Relaxed structures from a DFT study of gaseous Al(NEt2); name: (diethylamido)aluminium

They can include metastable forms and fragments. An ion may have rearranged or come apart. Learned potentials proposed many of the starting structures.

The neutral form of Al(NEt2) (1 Al, 4 C, 10 H and 1 N atoms, singlet), relaxed in ωB97X-D3(BJ):
16
pbc="F F F"
Al 0.856 -1.379 1.295
C 1.65 1.552 1.034
C 0.517 1.221 0.069
N 0.106 -0.171 0.16
C -0.974 -0.484 -0.761
C -1.408 -1.942 -0.667
H 1.348 1.376 2.081
H 2.544 0.94 0.828
H 1.946 2.609 0.949
H -0.344 1.887 0.275
H 0.84 1.456 -0.966
H -1.847 0.17 -0.561
H -0.663 -0.263 -1.803
H -2.225 -2.158 -1.372
H -1.771 -2.188 0.346
H -0.574 -2.625 -0.907

The cation of Al(NEt2) (1 Al, 4 C, 10 H and 1 N atoms, charge +1, doublet), relaxed in ωB97X-D3(BJ):
16
pbc="F F F"
Al 0.738 -1.178 1.097
C 1.631 1.423 1.053
C 0.514 1.348 0.022
N 0.015 -0.021 0.018
C -1.069 -0.459 -0.853
C -1.31 -1.936 -0.573
H 1.249 1.175 2.067
H 2.463 0.738 0.784
H 2.082 2.421 1.139
H -0.299 2.048 0.28
H 0.891 1.619 -0.979
H -1.981 0.127 -0.65
H -0.794 -0.305 -1.91
H -2.115 -2.372 -1.181
H -1.612 -2.093 0.485
H -0.401 -2.534 -0.801
